Relaxed structures from a DFT study of CCN adsorbed on Si-terminated IrSi(011) (axes b < a < c)

They can include metastable forms and reference structures, such as a clean host or a free molecule. Learned potentials proposed many of the starting structures, and made any amorphous part.

A slab (C2Ir48NSi48), relaxed in rev-vdW-DF2 with the first 48 atoms held:
99
Lattice="13.176 0 0 -5.5698 11.9409 0 0 0 22.5" pbc="T T F"
Si 6.923 2.416 6
Si -0.296 2.818 6
Si 2.237 5.401 6
Si 8.194 5.803 6
Si -2.449 8.386 6
Si 3.507 8.788 6
Si 6.04 11.371 6
Si -1.179 11.774 6
Ir 0.398 0.6 6.788
Ir 4.62 2.107 6.788
Ir 8.888 3.585 6.788
Ir -0.066 5.092 6.788
Ir 4.201 6.571 6.788
Ir 8.423 8.078 6.788
Ir -0.485 9.556 6.788
Ir 3.737 11.063 6.788
Ir 6.696 0.194 7.05
Ir 10.963 1.672 7.05
Ir 2.009 3.179 7.05
Ir 6.277 4.657 7.05
Ir -2.677 6.164 7.05
Ir 1.59 7.643 7.05
Ir 5.812 9.15 7.05
Ir -3.096 10.628 7.05
Si 2.703 0.961 7.837
Si 8.66 1.364 7.837
Si 11.193 3.947 7.837
Si 3.973 4.349 7.837
Si 6.506 6.932 7.837
Si -0.713 7.334 7.837
Si 1.82 9.917 7.837
Si 7.777 10.319 7.837
Si 12.434 0.724 8.916
Si 5.215 1.126 8.916
Si 7.747 3.709 8.916
Si 0.528 4.111 8.916
Si 3.061 6.694 8.916
Si 9.018 7.096 8.916
Si -1.625 9.68 8.916
Si 4.331 10.082 8.916
Ir 10.131 0.415 9.704
Ir 1.222 1.894 9.704
Ir 5.444 3.401 9.704
Ir 9.712 4.879 9.704
Ir 0.758 6.386 9.704
Ir 5.025 7.864 9.704
Ir -3.929 9.371 9.704
Ir 0.339 10.849 9.704
Ir 7.518 1.5 9.914
Ir -1.381 2.966 9.889
Ir 2.839 4.487 9.922
Ir 7.118 5.958 9.917
Ir -1.851 7.472 9.912
Ir 2.419 8.938 9.902
Ir 6.637 10.46 9.921
Ir -2.257 11.926 9.921
Si 3.519 2.264 10.74
Si 9.489 2.652 10.749
Si -1.174 5.246 10.726
Si 4.831 5.625 10.733
Si 7.344 8.233 10.736
Si 0.122 8.625 10.737
Si 2.59 11.243 10.726
Si -4.528 11.597 10.74
Si 5.183 11.454 11.799
Si 0.099 2.083 11.857
Si 6.157 2.446 11.907
Si 8.583 5.068 11.907
Si 1.44 5.449 11.882
Si 3.879 8.068 11.856
Si -3.268 8.458 11.882
Si -0.774 11.088 11.9
Ir 10.979 1.856 12.517
Ir 2.133 3.22 12.575
Ir 6.285 4.789 12.585
Ir -2.553 6.227 12.557
Ir 1.576 7.786 12.572
Ir 5.903 9.208 12.553
Ir -3.123 10.758 12.627
Ir 6.872 0.25 12.663
Ir 3.278 10.254 12.699
Ir 4.179 1.319 12.799
Ir 8.392 2.806 12.85
Ir -0.501 4.301 12.783
Ir 3.684 5.837 12.783
Ir 7.988 7.322 12.806
Ir -1.021 8.835 12.792
Ir 7.442 11.796 12.758
Si 1.823 1.003 13.44
Si 4.396 3.59 13.408
Si 10.35 4.006 13.428
Si -0.301 6.582 13.392
Si 5.672 6.986 13.409
Si 0.968 9.978 13.431
Si 9.234 0.536 13.615
Si 8.253 9.549 13.717
C 6.634 10.312 14.263
C 5.661 11.084 14.8
N 4.664 11.74 15.041

A slab (C2Ir48NSi48), relaxed in rev-vdW-DF2 with the first 48 atoms held:
99
Lattice="13.176 0 0 -5.5698 11.9409 0 0 0 22.5" pbc="T T F"
Si 6.923 2.416 6
Si -0.296 2.818 6
Si 2.237 5.401 6
Si 8.194 5.803 6
Si -2.449 8.386 6
Si 3.507 8.788 6
Si 6.04 11.371 6
Si -1.179 11.774 6
Ir 0.398 0.6 6.788
Ir 4.62 2.107 6.788
Ir 8.888 3.585 6.788
Ir -0.066 5.092 6.788
Ir 4.201 6.571 6.788
Ir 8.423 8.078 6.788
Ir -0.485 9.556 6.788
Ir 3.737 11.063 6.788
Ir 6.696 0.194 7.05
Ir 10.963 1.672 7.05
Ir 2.009 3.179 7.05
Ir 6.277 4.657 7.05
Ir -2.677 6.164 7.05
Ir 1.59 7.643 7.05
Ir 5.812 9.15 7.05
Ir -3.096 10.628 7.05
Si 2.703 0.961 7.837
Si 8.66 1.364 7.837
Si 11.193 3.947 7.837
Si 3.973 4.349 7.837
Si 6.506 6.932 7.837
Si -0.713 7.334 7.837
Si 1.82 9.917 7.837
Si 7.777 10.319 7.837
Si 12.434 0.724 8.916
Si 5.215 1.126 8.916
Si 7.747 3.709 8.916
Si 0.528 4.111 8.916
Si 3.061 6.694 8.916
Si 9.018 7.096 8.916
Si -1.625 9.68 8.916
Si 4.331 10.082 8.916
Ir 10.131 0.415 9.704
Ir 1.222 1.894 9.704
Ir 5.444 3.401 9.704
Ir 9.712 4.879 9.704
Ir 0.758 6.386 9.704
Ir 5.025 7.864 9.704
Ir -3.929 9.371 9.704
Ir 0.339 10.849 9.704
Ir 7.522 1.498 9.906
Ir -1.38 2.972 9.91
Ir 2.833 4.481 9.91
Ir 7.111 5.955 9.908
Ir 2.445 8.951 9.875
Ir 6.635 10.455 9.909
Ir -2.26 11.924 9.904
Ir -1.834 7.505 9.98
Si 3.514 2.262 10.73
Si 9.504 2.641 10.742
Si -1.159 5.239 10.74
Si 4.815 5.63 10.724
Si 7.298 8.236 10.729
Si 0.172 8.639 10.663
Si 2.627 11.22 10.749
Si -4.567 11.608 10.73
Si 0.085 2.105 11.882
Si 6.129 2.45 11.88
Si 8.569 5.08 11.882
Si 1.408 5.433 11.907
Si 3.884 8.071 11.866
Si -3.321 8.403 11.852
Si -0.773 11.038 11.88
Si 5.231 11.423 11.888
Ir 1.553 7.771 12.401
Ir -2.541 6.178 12.522
Ir -3.114 10.763 12.531
Ir 6.832 0.228 12.571
Ir 10.955 1.816 12.586
Ir 2.15 3.225 12.57
Ir 6.267 4.797 12.568
Ir 5.936 9.206 12.575
Ir -1.108 8.746 12.657
Ir 4.183 1.291 12.776
Ir 8.355 2.844 12.793
Ir -0.501 4.292 12.801
Ir 3.662 5.822 12.77
Ir 7.968 7.277 12.786
Ir 3.289 10.242 12.802
Ir 7.471 11.804 12.796
Si 9.068 0.593 13.413
Si 1.849 1.015 13.403
Si 4.397 3.579 13.402
Si 10.332 4.009 13.437
Si 5.625 6.989 13.409
Si 8.18 9.566 13.41
Si 1.006 9.925 13.546
Si -0.279 6.539 13.611
C -0.364 9.477 14.654
C -0.412 8.259 15.168
N -0.455 7.039 15.362

A slab (C2Ir48NSi48), relaxed in rev-vdW-DF2 with the first 48 atoms held:
99
Lattice="13.176 0 0 -5.5698 11.9409 0 0 0 22.5" pbc="T T F"
Si 6.923 2.416 6
Si -0.296 2.818 6
Si 2.237 5.401 6
Si 8.194 5.803 6
Si -2.449 8.386 6
Si 3.507 8.788 6
Si 6.04 11.371 6
Si -1.179 11.774 6
Ir 0.398 0.6 6.788
Ir 4.62 2.107 6.788
Ir 8.888 3.585 6.788
Ir -0.066 5.092 6.788
Ir 4.201 6.571 6.788
Ir 8.423 8.078 6.788
Ir -0.485 9.556 6.788
Ir 3.737 11.063 6.788
Ir 6.696 0.194 7.05
Ir 10.963 1.672 7.05
Ir 2.009 3.179 7.05
Ir 6.277 4.657 7.05
Ir -2.677 6.164 7.05
Ir 1.59 7.643 7.05
Ir 5.812 9.15 7.05
Ir -3.096 10.628 7.05
Si 2.703 0.961 7.837
Si 8.66 1.364 7.837
Si 11.193 3.947 7.837
Si 3.973 4.349 7.837
Si 6.506 6.932 7.837
Si -0.713 7.334 7.837
Si 1.82 9.917 7.837
Si 7.777 10.319 7.837
Si 12.434 0.724 8.916
Si 5.215 1.126 8.916
Si 7.747 3.709 8.916
Si 0.528 4.111 8.916
Si 3.061 6.694 8.916
Si 9.018 7.096 8.916
Si -1.625 9.68 8.916
Si 4.331 10.082 8.916
Ir 10.131 0.415 9.704
Ir 1.222 1.894 9.704
Ir 5.444 3.401 9.704
Ir 9.712 4.879 9.704
Ir 0.758 6.386 9.704
Ir 5.025 7.864 9.704
Ir -3.929 9.371 9.704
Ir 0.339 10.849 9.704
Ir 7.525 1.502 9.918
Ir -1.373 2.978 9.924
Ir 2.836 4.483 9.905
Ir 7.109 5.958 9.91
Ir -1.852 7.48 9.92
Ir 2.426 8.944 9.917
Ir 6.639 10.459 9.91
Ir -2.264 11.925 9.911
Si 3.52 2.263 10.73
Si 9.506 2.652 10.742
Si -1.157 5.264 10.726
Si 4.811 5.636 10.739
Si 7.305 8.242 10.736
Si 0.152 8.606 10.735
Si 2.624 11.227 10.738
Si -4.559 11.603 10.751
Si -3.285 8.484 11.844
Si 0.096 2.106 11.88
Si 6.133 2.48 11.883
Si 8.582 5.125 11.882
Si 1.433 5.465 11.852
Si 3.889 8.096 11.878
Si -0.797 11.055 11.885
Si 5.24 11.44 11.884
Ir 6.82 0.252 12.581
Ir 10.961 1.831 12.595
Ir 2.15 3.252 12.555
Ir 6.277 4.827 12.58
Ir -2.555 6.245 12.573
Ir 1.573 7.771 12.595
Ir 5.945 9.23 12.582
Ir -3.106 10.808 12.599
Ir 4.188 1.33 12.791
Ir 8.368 2.879 12.795
Ir -0.49 4.319 12.763
Ir 3.672 5.851 12.799
Ir 7.978 7.322 12.796
Ir -1.041 8.804 12.767
Ir 3.288 10.282 12.787
Ir 7.473 11.825 12.815
Si 9.074 0.62 13.408
Si 1.852 1.049 13.427
Si 4.401 3.611 13.403
Si 10.364 4.028 13.41
Si 5.644 7.017 13.419
Si 8.202 9.589 13.445
Si 0.945 9.96 13.435
Si -0.081 6.474 13.728
C -1.677 7.258 14.183
C -2.413 7.739 15.26
N -3.082 8.162 16.129

A slab (C2Ir48NSi48), relaxed in rev-vdW-DF2 with the first 48 atoms held:
99
Lattice="13.176 0 0 -5.5698 11.9409 0 0 0 22.5" pbc="T T F"
Si 6.923 2.416 6
Si -0.296 2.818 6
Si 2.237 5.401 6
Si 8.194 5.803 6
Si -2.449 8.386 6
Si 3.507 8.788 6
Si 6.04 11.371 6
Si -1.179 11.774 6
Ir 0.398 0.6 6.788
Ir 4.62 2.107 6.788
Ir 8.888 3.585 6.788
Ir -0.066 5.092 6.788
Ir 4.201 6.571 6.788
Ir 8.423 8.078 6.788
Ir -0.485 9.556 6.788
Ir 3.737 11.063 6.788
Ir 6.696 0.194 7.05
Ir 10.963 1.672 7.05
Ir 2.009 3.179 7.05
Ir 6.277 4.657 7.05
Ir -2.677 6.164 7.05
Ir 1.59 7.643 7.05
Ir 5.812 9.15 7.05
Ir -3.096 10.628 7.05
Si 2.703 0.961 7.837
Si 8.66 1.364 7.837
Si 11.193 3.947 7.837
Si 3.973 4.349 7.837
Si 6.506 6.932 7.837
Si -0.713 7.334 7.837
Si 1.82 9.917 7.837
Si 7.777 10.319 7.837
Si 12.434 0.724 8.916
Si 5.215 1.126 8.916
Si 7.747 3.709 8.916
Si 0.528 4.111 8.916
Si 3.061 6.694 8.916
Si 9.018 7.096 8.916
Si -1.625 9.68 8.916
Si 4.331 10.082 8.916
Ir 10.131 0.415 9.704
Ir 1.222 1.894 9.704
Ir 5.444 3.401 9.704
Ir 9.712 4.879 9.704
Ir 0.758 6.386 9.704
Ir 5.025 7.864 9.704
Ir -3.929 9.371 9.704
Ir 0.339 10.849 9.704
Ir 7.523 1.503 9.91
Ir -1.38 2.97 9.911
Ir 2.839 4.487 9.918
Ir 7.117 5.963 9.924
Ir -1.85 7.468 9.905
Ir 2.422 8.943 9.91
Ir 6.637 10.465 9.92
Ir -2.26 11.929 9.918
Si 3.508 2.271 10.737
Si -1.167 5.248 10.73
Si 4.82 5.637 10.742
Si 7.333 8.249 10.725
Si 0.125 8.621 10.738
Si 2.618 11.227 10.736
Si -4.534 11.591 10.736
Si 9.5 2.647 10.75
Si 5.205 11.469 11.844
Si 0.087 2.099 11.886
Si 6.124 2.484 11.884
Si 8.586 5.091 11.88
Si 1.447 5.465 11.884
Si 3.896 8.11 11.882
Si -3.253 8.45 11.851
Si -0.797 11.081 11.878
Ir 6.829 0.274 12.582
Ir 10.954 1.852 12.598
Ir 2.134 3.237 12.582
Ir 6.276 4.816 12.595
Ir -2.536 6.237 12.555
Ir 1.591 7.813 12.58
Ir 5.935 9.229 12.573
Ir -3.113 10.756 12.596
Ir 4.172 1.326 12.787
Ir 8.357 2.869 12.814
Ir -0.498 4.315 12.791
Ir 3.682 5.864 12.795
Ir 8 7.304 12.763
Ir -1.014 8.837 12.799
Ir 3.292 10.307 12.796
Ir 7.449 11.79 12.768
Si 9.086 0.633 13.444
Si 1.828 1.005 13.435
Si 4.388 3.605 13.408
Si 10.342 4.034 13.427
Si -0.286 6.596 13.403
Si 5.678 7.012 13.41
Si 0.959 10.003 13.419
Si 8.412 9.457 13.728
C 6.816 10.241 14.181
C 6.083 10.72 15.261
N 5.418 11.142 16.133

A slab (C2Ir48NSi48), relaxed in rev-vdW-DF2 with the first 48 atoms held:
99
Lattice="13.176 0 0 -5.5698 11.9409 0 0 0 22.5" pbc="T T F"
Si 6.923 2.416 6
Si -0.296 2.818 6
Si 2.237 5.401 6
Si 8.194 5.803 6
Si -2.449 8.386 6
Si 3.507 8.788 6
Si 6.04 11.371 6
Si -1.179 11.774 6
Ir 0.398 0.6 6.788
Ir 4.62 2.107 6.788
Ir 8.888 3.585 6.788
Ir -0.066 5.092 6.788
Ir 4.201 6.571 6.788
Ir 8.423 8.078 6.788
Ir -0.485 9.556 6.788
Ir 3.737 11.063 6.788
Ir 6.696 0.194 7.05
Ir 10.963 1.672 7.05
Ir 2.009 3.179 7.05
Ir 6.277 4.657 7.05
Ir -2.677 6.164 7.05
Ir 1.59 7.643 7.05
Ir 5.812 9.15 7.05
Ir -3.096 10.628 7.05
Si 2.703 0.961 7.837
Si 8.66 1.364 7.837
Si 11.193 3.947 7.837
Si 3.973 4.349 7.837
Si 6.506 6.932 7.837
Si -0.713 7.334 7.837
Si 1.82 9.917 7.837
Si 7.777 10.319 7.837
Si 12.434 0.724 8.916
Si 5.215 1.126 8.916
Si 7.747 3.709 8.916
Si 0.528 4.111 8.916
Si 3.061 6.694 8.916
Si 9.018 7.096 8.916
Si -1.625 9.68 8.916
Si 4.331 10.082 8.916
Ir 10.131 0.415 9.704
Ir 1.222 1.894 9.704
Ir 5.444 3.401 9.704
Ir 9.712 4.879 9.704
Ir 0.758 6.386 9.704
Ir 5.025 7.864 9.704
Ir -3.929 9.371 9.704
Ir 0.339 10.849 9.704
Ir 7.523 1.505 9.905
Ir -1.378 2.974 9.908
Ir 2.84 4.498 9.935
Ir 7.118 5.961 9.906
Ir -1.85 7.473 9.914
Ir 2.428 8.944 9.91
Ir 6.646 10.462 9.918
Ir -2.266 11.914 9.907
Si 3.519 2.276 10.694
Si 9.495 2.658 10.733
Si 4.851 5.624 10.726
Si 0.132 8.618 10.742
Si 2.634 11.223 10.734
Si -1.176 5.252 10.755
Si 7.318 8.244 10.751
Si -4.539 11.593 10.766
Si 0.102 2.102 11.864
Si 6.104 2.51 11.902
Si 8.602 5.131 11.884
Si 1.431 5.481 11.851
Si 3.921 8.111 11.883
Si -3.233 8.482 11.897
Si -0.793 11.079 11.882
Si 5.258 11.437 11.882
Ir 6.844 0.283 12.543
Ir 2.114 3.253 12.485
Ir 10.969 1.851 12.557
Ir 6.295 4.829 12.588
Ir -2.521 6.255 12.608
Ir 1.616 7.81 12.579
Ir 5.961 9.227 12.608
Ir -3.09 10.812 12.645
Ir 4.169 1.339 12.691
Ir 3.677 5.822 12.731
Ir 8.365 2.878 12.799
Ir -0.484 4.329 12.82
Ir 8.003 7.316 12.805
Ir -0.988 8.845 12.813
Ir 3.313 10.3 12.805
Ir 7.486 11.837 12.793
Si 9.093 0.643 13.404
Si 10.345 4.035 13.418
Si -0.264 6.61 13.423
Si 5.647 6.992 13.417
Si 8.213 9.594 13.431
Si 0.984 10.013 13.402
Si 1.84 1.048 13.617
Si 4.452 3.623 13.609
C 1.697 2.575 14.623
C 2.788 3.13 15.127
N 3.89 3.653 15.344
